Relaxed crystal structures

AgMgBeAlTe4 (I-4), relaxed in r2SCAN+rVV10:
{"group": "I-4", "cell": {"a": 6.233, "c": 11.849}, "sites": [["Ag", "2a", 0, 0, 0], ["Al", "2b", 0, 0, 0.5], ["Mg", "2c", 0, 0.5, 0.25], ["Be", "2d", 0, 0.5, 0.75], ["Te", "8g", 0.283, 0.2379, 0.1302]]}

AgMgBeAlSe4 (I-4), relaxed in r2SCAN+rVV10:
{"group": "I-4", "cell": {"a": 5.782, "c": 10.826}, "sites": [["Ag", "2a", 0, 0, 0], ["Al", "2b", 0, 0, 0.5], ["Mg", "2c", 0, 0.5, 0.25], ["Be", "2d", 0, 0.5, 0.75], ["Se", "8g", 0.2915, 0.2438, 0.1324]]}

AgMgBeAlTe4 (Pc), relaxed in r2SCAN+rVV10:
{"group": "Pn", "cell": {"a": 8.749, "b": 7.394, "c": 7.128, "beta": 89.8}, "sites": [["Ag", "2a", 0.625, 0.8378, 0], ["Mg", "2a", 0.8779, 0.3388, -0.0077], ["Be", "2a", 0.3759, 0.3265, -0.0067], ["Al", "2a", 0.1282, 0.8229, -0.007], ["Te", "2a", 0.1063, 0.8111, 0.3611], ["Te", "2a", 0.6479, 0.838, 0.3867], ["Te", "2a", 0.3846, 0.316, 0.3387], ["Te", "2a", 0.8697, 0.3585, 0.3838]]}

AgMgBeAlTe4 (P3m1), relaxed in r2SCAN+rVV10:
{"group": "P3m1", "cell": {"a": 4.212, "c": 14.379}, "sites": [["Ag", "1a", 0, 0, 0.5638], ["Mg", "1a", 0, 0, 0.0005], ["Be", "1c", "2/3", "1/3", 0.7401], ["Al", "1b", "1/3", "2/3", 0.2894], ["Te", "1b", "1/3", "2/3", 0.118], ["Te", "1a", 0, 0, 0.3737], ["Te", "1b", "1/3", "2/3", 0.675], ["Te", "1c", "2/3", "1/3", 0.9011]]}
